Relaxed structures from a DFT study of these cases:
- bis(ethylcyclopentadienyl)ruthenium adsorbed on a full inhibitor layer of 3-hexyne (bound by hexyne + H* → C6H11*; 2.7 per nm²) on amorphous TiO2 with 4.1 OH per nm²
- the reaction O-[C6H11]* + Ru(EtCp)2 → O-Ru(EtCp)* + [C6H11]EtCp (Ru(EtCp)2 = bis(ethylcyclopentadienyl)ruthenium) at a full inhibitor layer of 3-hexyne (bound by hexyne + H* → C6H11*; 2.7 per nm²) on amorphous TiO2 with 4.1 OH per nm²
- the reaction O-H* + Ru(EtCp)2 → O-Ru(EtCp)* + EtCpH (Ru(EtCp)2 = bis(ethylcyclopentadienyl)ruthenium) at a full inhibitor layer of 3-hexyne (bound by hexyne + H* → C6H11*; 2.7 per nm²) on amorphous TiO2 with 4.1 OH per nm²
- bis(ethylcyclopentadienyl)ruthenium adsorbed on a full inhibitor layer of 3-hexyne (bound by hexyne + H* → C6H11*; 2.7 per nm²), less one molecule per cell, on amorphous TiO2 with 4.1 OH per nm²
- the reaction O-H* + Ru(EtCp)2 → O-Ru(EtCp)* + EtCpH (Ru(EtCp)2 = bis(ethylcyclopentadienyl)ruthenium) at a full inhibitor layer of 3-hexyne (bound by hexyne + H* → C6H11*; 2.7 per nm²), less one molecule per cell, on amorphous TiO2 with 4.1 OH per nm²
- the reaction O-[C6H11]* + Ru(EtCp)2 → O-Ru(EtCp)* + [C6H11]EtCp (Ru(EtCp)2 = bis(ethylcyclopentadienyl)ruthenium) at a full inhibitor layer of 3-hexyne (bound by hexyne + H* → C6H11*; 2.7 per nm²), less one molecule per cell, on amorphous TiO2 with 4.1 OH per nm²

They can include metastable forms and reference structures, such as a clean host or a free molecule. Learned potentials proposed many of the starting structures, and made any amorphous part.

A slab (C32H54O75RuTi36), relaxed in r2SCAN+rVV10 with the first 47 atoms held:
198
Lattice="13 0 0 -6.5 11.2583 0 0 0 32.5" pbc="T T F"
O 7.145 3.862 6
O -3.152 5.491 6.403
O 4.19 3.112 6.476
O 3.922 0.177 6.751
Ti 8.773 4.061 6.781
O -2.293 8.465 6.923
O 9.6 2.466 7.042
Ti 5.65 3.967 7.07
Ti -2.344 6.75 7.476
Ti 3.905 1.723 7.724
O 5.365 5.664 7.66
Ti -2.189 10.043 7.885
O -0.652 6.258 7.987
Ti 9.406 1.253 8.396
O 8.118 4.448 8.43
O 4.618 8.38 8.356
O 4.009 11.092 8.418
O 5.609 2.754 8.466
O 7.615 0.843 8.588
O 2.293 1.978 8.579
O -0.467 9.516 8.633
O -3.709 9.711 8.83
Ti 5.281 6.845 9.042
O 4.681 0.531 9.054
O -3.212 6.684 9.059
O 7.301 7.459 9.077
O 1.489 4.777 9.332
O 6.505 10.214 9.358
Ti 4.756 9.804 9.48
Ti 6.247 1.338 9.596
Ti 8.244 5.801 9.605
Ti 0.101 5.889 9.558
Ti -5.105 9.102 9.731
O 9.809 2.031 9.945
O 3.756 6.204 9.909
Ti 1.299 1.832 10.098
Ti 0.307 9.35 10.187
O 2.165 9.78 10.227
O -0.526 1.768 10.281
O 6.402 5.481 10.282
O 0.693 7.411 10.531
Ti 2.87 4.807 10.566
O -1.097 5.112 10.661
O 4.293 3.589 10.766
O 5.373 8.192 10.752
O -0.17 11.157 10.923
O 1.778 0.325 10.963
O 6.783 2.575 11.062
Ti 10.988 1.419 11.198
O 8.9 5.034 11.154
O 1.805 3.083 11.339
O -1.387 8.988 11.255
O 4.387 10.719 11.28
Ti 5.805 4.263 11.447
O -4.377 8.767 11.428
Ti -2.457 4.946 11.835
Ti 2.659 10.146 11.964
O 10.705 3.049 12.141
O 1.962 5.514 12.104
O 8.765 0.735 12.157
Ti 1.521 7.298 12.29
Ti -2.821 8.57 12.329
O 4.694 5.597 12.378
Ti 5.081 7.513 12.372
O 3.127 8.136 12.36
O 0.933 9.363 12.439
O -2.439 6.756 12.528
Ti -0.758 10.434 12.603
Ti 2.134 0.068 12.724
Ti 7.451 1.871 12.68
O -2.701 10.62 12.732
O 6.809 7.004 12.98
O 11.894 1.175 13.11
Ti 1.848 3.393 13.206
O 6.339 3.874 13.305
O 6.251 0.757 13.449
O 2.127 1.637 13.573
O 5.43 8.948 13.551
O -5.607 10.333 13.615
O -2.259 4.729 13.788
Ti -1.485 2.991 13.887
O 0.232 3.672 13.948
O 0.518 6.905 13.858
O -1.19 9.114 13.896
H 0.274 5.973 13.982
Ti 7.319 8.36 14.033
O 3.453 10.493 14.034
Ti 5.395 10.805 13.978
O 8.383 2.61 14.135
O -3.778 8.174 14.056
O 3.228 3.998 14.223
Ti 4.753 4.941 14.205
Ti -2.942 6.428 14.431
O 4.32 6.66 14.691
H 7.104 0.399 14.895
O 8.51 5.614 15.024
Ti 7.477 4.158 15.058
Ti -0.406 8.269 15.27
O 10.763 2.413 15.408
O 7.83 0.357 15.546
O -1.616 6.814 15.516
O 1.347 8.862 15.506
H -3.346 10.121 15.452
O 5.859 4.652 15.662
O 6.779 8.041 15.72
Ti 2.665 10.054 15.658
O 5.806 11.158 15.67
H 3.692 1.242 15.766
H 1.356 1.314 15.759
Ti 9.035 1.87 15.815
H 5.17 0.29 15.878
Ti 5.036 7.585 16.103
H 0.059 2.363 16.249
C 4.215 0.491 16.361
O 3.973 9.015 16.388
O 8.147 3.2 16.549
C -3.107 10.465 16.466
C 0.711 1.561 16.608
O -1.128 9.148 16.683
C -0.147 0.354 16.832
O 9.69 0.331 16.901
H -4.058 10.645 16.971
H 0.469 4.793 17.088
H 2.408 6.689 17.225
C -2.386 9.343 17.155
H 10.59 0.3 17.27
H 4.426 0.92 17.342
H 2.224 2.861 17.389
O 4.911 6.646 17.628
H -0.062 6.353 17.722
H 8.134 6.683 17.683
C 1.557 2.079 17.761
H 5.456 10.049 17.83
C 0.29 5.358 18.008
C 6.055 10.946 17.965
C 2.685 6.069 18.078
C -2.855 8.523 18.106
H 0.711 8.815 18.143
H -4.901 9.149 18.135
H 2.178 1.299 18.201
H 6.811 1.025 18.252
H 5.101 3.424 18.448
C 3.987 5.987 18.38
H -2.171 7.747 18.445
H 0.946 2.518 18.546
H 6.395 4.614 18.469
H -0.525 4.875 18.55
C 8.202 7.074 18.7
C -4.228 8.494 18.692
C 1.555 5.463 18.853
H 3.266 9.085 18.962
C 5.595 4.176 19.067
H 7.201 7.053 19.132
H 1.837 4.478 19.233
C 1.062 8.783 19.162
C 7.058 1.043 19.304
H 9.251 1.49 19.302
H 8.838 6.4 19.279
H -2.011 11.247 19.343
C 6.455 11.25 19.382
C 4.601 5.245 19.523
H -5.48 11.036 19.527
H -0.17 1.053 19.606
C 2.409 8.944 19.602
H 1.339 6.082 19.733
H -4.204 8.869 19.726
C 8.35 1.288 19.859
H 6.046 3.671 19.923
H 4.176 1.572 20.038
H 3.809 4.804 20.131
C 4.661 0.605 20.231
H 5.117 5.974 20.16
H 5.746 9.356 20.165
H -0.825 8.436 20.315
C 0.244 8.588 20.317
H 4.576 10.672 20.308
C 6.134 0.828 20.378
C 5.639 10.425 20.371
Ru 1.169 10.546 20.423
C 2.422 8.851 21.027
C 8.239 1.22 21.28
H -3.558 11.03 21.253
H 5.967 10.605 21.396
C -2.496 11.203 21.436
C 1.079 8.634 21.481
C 6.874 0.945 21.601
H -2.025 10.241 21.649
H 3.296 8.928 21.655
H 9.04 1.367 21.988
H 4.087 0.566 22.33
H 6.468 0.843 22.596
C 0.628 8.408 22.89
H -0.414 8.73 22.977
H 0.629 7.329 23.093
H 1.512 10.19 23.734
H 2.505 8.746 23.931
C 1.479 9.118 23.935
H 1.076 8.963 24.937

A slab (C32H54O75RuTi36), relaxed in r2SCAN+rVV10 with the first 47 atoms held:
198
Lattice="13 0 0 -6.5 11.2583 0 0 0 32.5" pbc="T T F"
O 7.145 3.862 6
O -3.152 5.491 6.403
O 4.19 3.112 6.476
O 3.922 0.177 6.751
Ti 8.773 4.061 6.781
O -2.293 8.465 6.923
O 9.6 2.466 7.042
Ti 5.65 3.967 7.07
Ti -2.344 6.75 7.476
Ti 3.905 1.723 7.724
O 5.365 5.664 7.66
Ti -2.189 10.043 7.885
O -0.652 6.258 7.987
Ti 9.406 1.253 8.396
O 8.118 4.448 8.43
O 4.618 8.38 8.356
O 4.009 11.092 8.418
O 5.609 2.754 8.466
O 7.615 0.843 8.588
O 2.293 1.978 8.579
O -0.467 9.516 8.633
O -3.709 9.711 8.83
Ti 5.281 6.845 9.042
O 4.681 0.531 9.054
O -3.212 6.684 9.059
O 7.301 7.459 9.077
O 1.489 4.777 9.332
O 6.505 10.214 9.358
Ti 4.756 9.804 9.48
Ti 6.247 1.338 9.596
Ti 8.244 5.801 9.605
Ti 0.101 5.889 9.558
Ti -5.105 9.102 9.731
O 9.809 2.031 9.945
O 3.756 6.204 9.909
Ti 1.299 1.832 10.098
Ti 0.307 9.35 10.187
O 2.165 9.78 10.227
O -0.526 1.768 10.281
O 6.402 5.481 10.282
O 0.693 7.411 10.531
Ti 2.87 4.807 10.566
O -1.097 5.112 10.661
O 4.293 3.589 10.766
O 5.373 8.192 10.752
O -0.17 11.157 10.923
O 1.778 0.325 10.963
O 6.789 2.575 11.058
Ti 10.988 1.422 11.201
O 8.905 5.039 11.156
O 1.805 3.085 11.339
O -1.395 8.99 11.256
O 4.388 10.722 11.272
Ti 5.806 4.258 11.44
O -4.386 8.783 11.436
Ti -2.45 4.95 11.84
Ti 2.669 10.133 11.961
O 10.708 3.053 12.149
O 1.956 5.517 12.105
O 8.774 0.724 12.152
Ti 1.51 7.298 12.3
Ti -2.829 8.577 12.338
O 4.68 5.597 12.364
Ti 5.074 7.517 12.367
O 3.122 8.132 12.355
O 0.93 9.358 12.428
O -2.444 6.765 12.529
Ti -0.753 10.417 12.609
Ti 2.132 0.047 12.725
Ti 7.459 1.851 12.665
O -2.7 10.615 12.741
O 6.791 6.983 12.999
O 11.904 1.176 13.112
Ti 1.865 3.379 13.21
O 6.317 3.869 13.3
O 6.254 0.746 13.446
O 5.445 8.96 13.511
O 2.16 1.625 13.556
O -5.597 10.329 13.659
O -2.192 4.754 13.79
Ti -1.466 2.993 13.889
O 0.504 6.915 13.873
O -1.196 9.098 13.898
O 0.261 3.636 13.973
H 0.244 5.987 13.991
O 3.476 10.486 14.024
Ti 5.408 10.802 13.979
O 8.398 2.623 14.096
O -3.797 8.17 14.067
Ti 7.294 8.336 14.062
O 3.239 3.994 14.236
Ti 4.742 4.961 14.179
Ti -2.928 6.442 14.431
O 4.269 6.674 14.682
H 7.107 0.401 14.887
Ti 7.467 4.164 15.003
O 8.528 5.589 14.964
Ti -0.418 8.285 15.301
O 10.768 2.435 15.409
O 1.36 8.901 15.383
O 7.869 0.373 15.5
H 4.709 0.622 15.565
H 1.421 1.12 15.626
O 5.874 4.733 15.628
O -1.644 6.855 15.563
Ti 2.674 10.054 15.641
O 6.697 7.982 15.724
O 5.79 11.144 15.686
Ti 9.037 1.886 15.79
Ti 4.965 7.509 16.153
O 3.944 8.976 16.407
C 4.808 1.104 16.541
O 8.094 3.195 16.512
H 1.45 6.297 16.495
H 5.758 1.642 16.569
H 4.006 1.841 16.628
C 1.141 1.071 16.678
H -0.092 2.867 16.725
O -0.936 9.342 16.674
C 0.018 0.084 16.819
O 9.715 0.362 16.888
H 1.634 3.163 16.972
H 10.636 0.355 17.193
H 2.008 0.683 17.215
C 0.813 2.475 17.192
C 0.99 6.391 17.484
H 0.215 7.167 17.474
H -1.979 4.31 17.61
H 8.123 5.835 17.571
C -0.695 10.286 17.598
H -2.727 10.814 17.63
C 4.735 0.076 17.673
H 5.427 3.915 17.668
H 0.479 5.451 17.702
O 4.809 6.536 17.659
H 8.063 8.496 17.907
H 5.372 9.975 17.904
C 6.193 10.685 17.946
C 8.88 6.423 18.066
H 2.606 7.613 18.239
H 1.101 9.423 18.209
H 0.654 2.471 18.272
C -4.157 7.838 18.259
C 0.42 10.26 18.347
C 4.257 5.523 18.376
C 2.047 6.725 18.544
H 4.794 0.583 18.638
H 9.666 3.84 18.614
C 5.204 4.388 18.628
C -2.452 4.488 18.586
C -2.911 5.911 18.64
H 7.479 1.015 18.822
C 2.987 5.593 18.798
H 6.158 4.823 18.95
C -2.977 8.21 18.974
H 1.143 0.36 19.22
C -2.208 7.028 19.202
C 7.317 0.058 19.337
H 3.818 2.843 19.265
H -2.707 9.205 19.293
C -6.115 10.832 19.262
H 2.603 4.747 19.357
H 2.906 10.776 19.398
H 1.533 6.981 19.478
H -5.583 9.9 19.495
C 4.716 3.353 19.626
H -0.543 4.652 19.621
H -1.251 3.039 19.658
C -1.485 4.104 19.699
H -1.263 6.987 19.723
H 5.483 2.594 19.788
H 6.503 0.242 20.05
C 2.082 10.937 20.096
H 11.846 0.781 20.22
Ru 8.871 6.835 20.202
H 7.535 3.649 20.36
C 5.898 11.114 20.397
H 5.167 10.307 20.482
H 4.48 3.803 20.592
H -1.917 4.328 20.676
H 6.085 6.065 20.681
H 1.937 10.014 20.663
H 8.881 0.463 20.794
C 7.009 6.29 21.193
H 9.01 3.477 21.288
C 7.988 3.863 21.333
H 6.417 11.203 21.354
C 8.031 5.344 21.546
H 6.85 8.499 21.524
C 7.412 7.584 21.644
H 7.176 2.064 22.249
C 9.06 6.076 22.226
C 8.683 7.454 22.283
C 7.212 3.14 22.436
H 6.187 3.509 22.494
H -3.027 5.652 22.619
H -3.741 8.253 22.725
H 7.679 3.302 23.409

A slab (C18H36O75Ti36), relaxed in r2SCAN+rVV10 with the first 47 atoms held:
165
Lattice="13 0 0 -6.5 11.2583 0 0 0 30" pbc="T T F"
O 7.145 3.862 6
O -3.152 5.491 6.403
O 4.19 3.112 6.476
O 3.922 0.177 6.751
Ti 8.773 4.061 6.781
O -2.293 8.465 6.923
O 9.6 2.466 7.042
Ti 5.65 3.967 7.07
Ti -2.344 6.75 7.475
Ti 3.905 1.723 7.724
O 5.365 5.664 7.66
Ti -2.189 10.043 7.885
O -0.652 6.258 7.987
Ti 9.406 1.253 8.396
O 8.118 4.448 8.43
O 4.618 8.38 8.356
O 4.009 11.092 8.418
O 5.609 2.754 8.466
O 7.615 0.843 8.588
O 2.293 1.978 8.579
O -0.467 9.516 8.633
O -3.709 9.711 8.83
Ti 5.281 6.845 9.042
O 4.681 0.531 9.054
O -3.212 6.684 9.059
O 7.301 7.459 9.077
O 1.489 4.777 9.332
O 6.505 10.214 9.357
Ti 4.756 9.804 9.48
Ti 6.247 1.338 9.596
Ti 8.244 5.801 9.605
Ti 0.101 5.889 9.558
Ti -5.105 9.102 9.731
O 9.809 2.031 9.945
O 3.756 6.204 9.909
Ti 1.299 1.832 10.098
Ti 0.307 9.35 10.187
O 2.165 9.78 10.227
O -0.526 1.768 10.281
O 6.402 5.481 10.282
O 0.693 7.411 10.531
Ti 2.87 4.807 10.566
O -1.097 5.112 10.661
O 4.293 3.589 10.766
O 5.373 8.192 10.752
O -0.17 11.157 10.923
O 1.778 0.325 10.963
O 6.784 2.574 11.06
Ti 10.989 1.422 11.199
O 8.904 5.039 11.156
O 1.804 3.085 11.338
O -1.391 8.988 11.258
O 4.39 10.722 11.28
Ti 5.807 4.259 11.443
O -4.382 8.772 11.431
Ti -2.451 4.948 11.839
Ti 2.661 10.142 11.963
O 10.701 3.054 12.149
O 1.955 5.513 12.109
O 8.763 0.73 12.152
Ti 1.51 7.298 12.3
Ti -2.827 8.574 12.334
O 4.686 5.588 12.377
Ti 5.077 7.507 12.363
O 3.122 8.124 12.358
O 0.931 9.36 12.432
O -2.442 6.762 12.529
Ti -0.754 10.424 12.608
Ti 2.135 0.057 12.723
Ti 7.448 1.861 12.676
O -2.699 10.615 12.732
O 6.799 6.983 12.987
O 11.904 1.182 13.098
Ti 1.862 3.389 13.208
O 6.34 3.866 13.302
O 6.249 0.751 13.453
O 5.438 8.945 13.515
O 2.158 1.633 13.556
O -5.604 10.329 13.631
O -2.205 4.749 13.792
Ti -1.47 2.99 13.888
O 0.495 6.922 13.872
O -1.188 9.115 13.908
Ti 5.398 10.796 13.943
O 0.256 3.636 13.974
H 0.232 5.994 13.988
Ti 7.301 8.342 14.044
O 3.462 10.48 14.003
O 8.391 2.606 14.123
O -3.792 8.171 14.063
O 3.237 3.995 14.236
Ti 4.755 4.94 14.196
Ti -2.935 6.437 14.431
O 4.304 6.65 14.71
H 7.1 0.383 14.913
Ti 7.484 4.151 15.038
O 8.531 5.593 15.008
Ti -0.419 8.293 15.307
O 10.767 2.415 15.404
O 1.373 8.863 15.422
O 7.856 0.344 15.53
H 4.714 0.52 15.628
H 1.276 1.309 15.605
O -1.656 6.864 15.56
Ti 2.681 10.036 15.629
O 5.78 11.147 15.642
O 5.871 4.667 15.652
O 6.732 7.997 15.716
Ti 9.043 1.862 15.803
Ti 5.008 7.521 16.155
O 3.973 8.981 16.382
O 8.128 3.18 16.538
C 4.73 0.988 16.615
H 3.941 1.744 16.634
H 1.252 6.043 16.564
C 1.038 1.189 16.661
H 5.686 1.502 16.739
O -0.947 9.331 16.683
C -0.03 0.14 16.784
H -0.235 2.948 16.831
O 9.726 0.326 16.878
H 1.943 0.81 17.139
H 1.485 3.259 17.098
H 10.643 0.314 17.195
C 0.676 2.544 17.271
H 0.151 7.088 17.516
C 0.907 6.298 17.57
H -2.918 10.68 17.569
O 4.891 6.594 17.694
C -0.878 10.173 17.729
C -1.968 11.204 17.72
H 5.746 4.138 17.885
H 5.377 9.977 17.853
C 6.159 10.728 17.906
H 0.401 5.42 17.977
H 2.6 7.572 17.98
H 0.52 2.464 18.349
C 4.326 5.598 18.424
C 2.074 6.741 18.454
H 0.836 9.268 18.47
C 0.104 10.054 18.638
H 4.486 0.44 18.691
H 7.499 1.45 18.838
C 5.305 4.529 18.805
C 3.031 5.639 18.768
H 3.934 2.877 19.112
H 1.149 0.364 19.158
C -6.19 10.927 19.234
H 8.788 0.37 19.35
H 2.648 4.807 19.349
H 6.13 5.017 19.336
H 1.664 7.127 19.395
C 7.818 0.777 19.638
C 4.738 3.394 19.642
H 7.227 9.969 19.565
C 0.293 10.916 19.846
H 5.519 2.664 19.857
H 11.906 1.136 20.011
H 5.841 0.094 20.158
C 12.316 0.163 20.289
H 4.98 10.726 20.389
H 7.947 1.364 20.55
H 4.339 3.751 20.593
H 0.624 10.285 20.678
H 12.793 0.258 21.265

A slab (C18H36O75Ti36), relaxed in r2SCAN+rVV10 with the first 47 atoms held:
165
Lattice="13 0 0 -6.5 11.2583 0 0 0 30" pbc="T T F"
O 7.145 3.862 6
O -3.152 5.491 6.403
O 4.19 3.112 6.476
O 3.922 0.177 6.751
Ti 8.773 4.061 6.781
O -2.293 8.465 6.923
O 9.6 2.466 7.042
Ti 5.65 3.967 7.07
Ti -2.344 6.75 7.475
Ti 3.905 1.723 7.724
O 5.365 5.664 7.66
Ti -2.189 10.043 7.885
O -0.652 6.258 7.987
Ti 9.406 1.253 8.396
O 8.118 4.448 8.43
O 4.618 8.38 8.356
O 4.009 11.092 8.418
O 5.609 2.754 8.466
O 7.615 0.843 8.588
O 2.293 1.978 8.579
O -0.467 9.516 8.633
O -3.709 9.711 8.83
Ti 5.281 6.845 9.042
O 4.681 0.531 9.054
O -3.212 6.684 9.059
O 7.301 7.459 9.077
O 1.489 4.777 9.332
O 6.505 10.214 9.357
Ti 4.756 9.804 9.48
Ti 6.247 1.338 9.596
Ti 8.244 5.801 9.605
Ti 0.101 5.889 9.558
Ti -5.105 9.102 9.731
O 9.809 2.031 9.945
O 3.756 6.204 9.909
Ti 1.299 1.832 10.098
Ti 0.307 9.35 10.187
O 2.165 9.78 10.227
O -0.526 1.768 10.281
O 6.402 5.481 10.282
O 0.693 7.411 10.531
Ti 2.87 4.807 10.566
O -1.097 5.112 10.661
O 4.293 3.589 10.766
O 5.373 8.192 10.752
O -0.17 11.157 10.923
O 1.778 0.325 10.963
O 6.786 2.584 11.057
Ti 10.988 1.415 11.193
O 8.899 5.034 11.153
O 1.809 3.083 11.338
O -1.361 8.973 11.336
O 4.392 10.723 11.27
Ti 5.806 4.264 11.448
O -4.42 8.712 11.419
Ti -2.457 4.938 11.829
Ti 2.664 10.146 11.961
O 10.69 3.042 12.146
O 1.96 5.518 12.105
O 8.769 0.722 12.161
Ti 1.526 7.309 12.288
Ti -2.878 8.557 12.3
O 4.691 5.605 12.372
Ti 5.088 7.516 12.373
O 3.139 8.132 12.362
O 0.947 9.347 12.436
O -2.439 6.755 12.515
Ti 2.165 0.102 12.733
Ti 7.443 1.861 12.67
Ti -0.747 10.401 12.665
O -2.71 10.549 12.758
O 6.822 6.989 12.986
O 11.94 1.19 13.089
Ti 1.865 3.419 13.205
O 6.339 3.894 13.308
O 6.225 0.785 13.432
O 5.486 8.973 13.5
O 2.164 1.666 13.59
O -5.558 10.345 13.6
O -2.233 4.734 13.78
O 0.472 6.907 13.837
Ti -1.478 2.99 13.876
O 0.241 3.686 13.925
H 0.191 5.981 13.926
O -3.75 8.193 14.037
Ti 7.331 8.359 14.012
O 3.527 10.508 14.013
Ti 5.452 10.825 13.955
O 8.369 2.602 14.129
O 3.224 4.054 14.239
Ti 4.771 4.969 14.201
O -1.017 9.335 14.168
Ti -2.931 6.427 14.41
O 4.38 6.684 14.702
H 7.104 0.327 14.902
O 8.533 5.604 15.027
Ti 7.484 4.156 15.062
Ti -0.262 8.213 15.345
O 10.756 2.396 15.382
O 1.533 8.778 15.36
O 7.865 0.292 15.511
O -1.626 6.846 15.489
Ti 2.748 10.03 15.621
O 5.886 11.183 15.644
H 0.38 2.151 15.696
O 5.873 4.672 15.672
O 6.794 8.038 15.704
Ti 9.029 1.842 15.795
H 2.503 0.904 16.208
Ti 5.092 7.563 16.17
H -3.014 9.518 16.213
H 1.008 5.015 16.258
O 4.081 9.028 16.397
O 8.15 3.171 16.54
C 0.566 1.753 16.69
H 2.556 2.597 16.685
C -0.166 0.445 16.811
O 9.711 0.322 16.896
C 2.076 1.638 16.891
H 0.754 6.588 17.04
O -0.646 8.815 17.005
H 3.572 4.932 17.114
H 10.62 0.323 17.245
C 0.735 5.505 17.197
H -4.459 9.449 17.224
C -3.371 9.536 17.244
H 0.141 2.474 17.394
H -0.287 5.221 17.455
H -2.97 7.446 17.596
H -3.107 10.505 17.669
O 5.1 6.791 17.823
H 2.325 1.34 17.911
C 3.124 5.536 17.9
H 5.601 10.077 17.889
C 6.093 11.043 17.959
C -2.749 8.41 18.066
C -1.262 8.569 18.182
C 1.735 5.171 18.306
C 3.862 6.554 18.366
H 1.689 4.096 18.519
H 3.552 8.525 19.045
H -3.19 8.384 19.064
H 1.44 5.683 19.224
H 0.546 8.702 19.175
C -0.041 0.261 19.326
H 0.366 1.273 19.291
C -0.519 8.521 19.299
C 3.516 7.511 19.462
H -4.59 10.577 19.515
H 2.492 7.342 19.798
H 12.046 0.315 19.931
H 7.071 9.558 20.038
C -5.552 10.583 20.028
H 5.515 7.533 20.3
C 4.487 7.407 20.639
H -2.044 7.961 20.693
C -1.003 8.288 20.692
H 4.411 6.43 21.119
H -0.428 7.467 21.137
H -5.39 10.895 21.061
H -1.46 10.35 21.193
H 4.274 8.173 21.387
C -0.85 9.53 21.575
H 0.188 9.872 21.59
H -1.153 9.324 22.603

A slab (C32H54O75RuTi36), relaxed in r2SCAN+rVV10 with the first 47 atoms held:
198
Lattice="13 0 0 -6.5 11.2583 0 0 0 32.5" pbc="T T F"
O 7.145 3.862 6
O -3.152 5.491 6.403
O 4.19 3.112 6.476
O 3.922 0.177 6.751
Ti 8.773 4.061 6.781
O -2.293 8.465 6.923
O 9.6 2.466 7.042
Ti 5.65 3.967 7.07
Ti -2.344 6.75 7.476
Ti 3.905 1.723 7.724
O 5.365 5.664 7.66
Ti -2.189 10.043 7.885
O -0.652 6.258 7.987
Ti 9.406 1.253 8.396
O 8.118 4.448 8.43
O 4.618 8.38 8.356
O 4.009 11.092 8.418
O 5.609 2.754 8.466
O 7.615 0.843 8.588
O 2.293 1.978 8.579
O -0.467 9.516 8.633
O -3.709 9.711 8.83
Ti 5.281 6.845 9.042
O 4.681 0.531 9.054
O -3.212 6.684 9.059
O 7.301 7.459 9.077
O 1.489 4.777 9.332
O 6.505 10.214 9.358
Ti 4.756 9.804 9.48
Ti 6.247 1.338 9.596
Ti 8.244 5.801 9.605
Ti 0.101 5.889 9.558
Ti -5.105 9.102 9.731
O 9.809 2.031 9.945
O 3.756 6.204 9.909
Ti 1.299 1.832 10.098
Ti 0.307 9.35 10.187
O 2.165 9.78 10.227
O -0.526 1.768 10.281
O 6.402 5.481 10.282
O 0.693 7.411 10.531
Ti 2.87 4.807 10.566
O -1.097 5.112 10.661
O 4.293 3.589 10.766
O 5.373 8.192 10.752
O -0.17 11.157 10.923
O 1.778 0.325 10.963
O 6.794 2.588 11.085
Ti 10.99 1.413 11.188
O 8.907 5.059 11.163
O 1.801 3.086 11.339
O -1.36 8.975 11.319
O 4.389 10.725 11.254
Ti 5.803 4.257 11.443
O -4.41 8.711 11.424
Ti -2.444 4.938 11.836
Ti 2.661 10.152 11.965
O 10.694 3.043 12.144
O 1.936 5.512 12.113
O 8.757 0.721 12.17
O 4.643 5.614 12.332
Ti 1.515 7.31 12.296
O 3.129 8.122 12.328
Ti -2.851 8.557 12.296
Ti 5.064 7.521 12.364
O -2.395 6.756 12.527
O 0.948 9.359 12.452
Ti 2.172 0.085 12.729
Ti 7.435 1.844 12.704
Ti -0.735 10.448 12.669
O -2.708 10.532 12.763
O 6.789 6.935 13.017
O 11.938 1.172 13.064
Ti 1.868 3.416 13.212
O 6.251 3.937 13.338
O 6.094 0.854 13.359
O 5.517 8.964 13.475
O 2.242 1.662 13.554
O -5.557 10.347 13.625
O -2.157 4.745 13.781
Ti -1.483 2.964 13.874
O 0.533 6.968 13.91
O 3.55 10.441 13.926
Ti 5.456 10.817 13.937
O 0.266 3.591 13.984
H 0.249 6.047 14.021
O -3.754 8.144 14.041
Ti 7.334 8.322 14.004
O 8.372 2.756 14.053
O -1.043 9.281 14.127
Ti 4.703 5.049 14.159
O 3.202 4.073 14.283
Ti -2.871 6.418 14.419
O 4.244 6.781 14.604
Ti 7.411 4.231 14.987
O 8.618 5.555 15.07
O 8.019 0.357 15.216
O 10.688 2.394 15.341
Ti -0.314 8.291 15.401
O -1.589 6.839 15.541
H -2.755 10.133 15.541
O 12.348 0.028 15.619
H 1.269 1.589 15.576
O 5.867 4.956 15.612
O 1.451 8.851 15.596
Ti 2.696 10.126 15.551
Ti 8.926 1.801 15.707
O 6.779 7.999 15.696
H -4.465 10.216 15.982
Ti 5.011 7.609 16.066
O 4.123 9.12 16.287
C -3.45 10.191 16.377
O 7.822 3.073 16.483
H 6.182 1.352 16.643
C 0.968 1.511 16.62
C 0.015 0.359 16.745
H -0.494 3.133 16.666
H -3.446 8.081 16.783
O 9.743 0.358 16.86
H 1.187 3.627 16.88
H -3.268 11.13 16.898
O -0.908 8.995 17
C 0.455 2.856 17.123
H 4.67 3.531 17.085
H 10.664 0.357 17.164
H 1.87 1.266 17.185
H 0.24 5.558 17.208
H 7.777 6.268 17.271
C -3.277 9.015 17.328
C 5.692 1.535 17.599
H 9.883 4.616 17.64
H 2.99 5.028 17.564
H 4.872 0.803 17.667
O 4.768 6.838 17.727
C 5.211 2.946 17.813
H 5.647 10.067 17.843
H 0.335 7.161 17.941
C -1.898 8.968 17.913
C 6.325 10.915 17.875
H -4.028 9.041 18.12
H 0.32 2.848 18.206
C 7.986 5.689 18.158
C 0.259 6.095 18.157
C 2.744 5.794 18.295
H 8.327 0.213 18.447
C 9.12 4.829 18.378
C 3.598 6.818 18.427
Ru 7.266 3.638 18.506
H 11.074 2.663 18.585
H -0.702 5.933 18.654
H 0.355 10.585 18.652
C 6.589 1.393 18.811
H 3.833 8.869 18.892
H -4.839 11.121 18.95
C 1.442 5.658 19.021
C 7.42 0.177 19.053
C -5.919 11.169 19.147
H 9.806 1.612 19.207
C 5.251 3.243 19.183
C -1.598 8.922 19.224
H 1.31 4.615 19.326
C 7.196 5.641 19.333
C 3.394 7.982 19.357
H 0.403 0.928 19.514
C 10.613 2.285 19.498
H 6.259 6.159 19.465
H 2.323 8.179 19.453
H -0.546 8.829 19.484
H 4.733 4.054 19.676
C 9.057 4.269 19.68
C 6.126 2.281 19.798
H 1.45 6.245 19.944
H 6.918 9.143 19.891
H 11.367 1.708 20.037
H -3.523 9.353 20.058
H -3.249 6.881 20.167
C 6.715 10.163 20.23
C 7.836 4.757 20.261
C 10.075 3.416 20.363
C -2.567 8.922 20.363
H 5.65 10.221 20.469
C 1.279 11.188 20.511
H 1.905 10.299 20.606
H -2.099 4.063 20.685
H 5.082 7.602 20.677
C 4.003 7.748 20.741
H 6.381 2.248 20.847
H 8.337 0.769 20.934
C -2.809 7.521 20.932
H -5.721 10.334 21.148
H 0.385 11.037 21.121
H 3.568 6.862 21.209
H -1.87 7.061 21.249
H -2.183 9.569 21.16
H 9.633 3.01 21.278
H 7.488 4.52 21.256
H 3.828 8.602 21.4
H -3.484 7.547 21.792
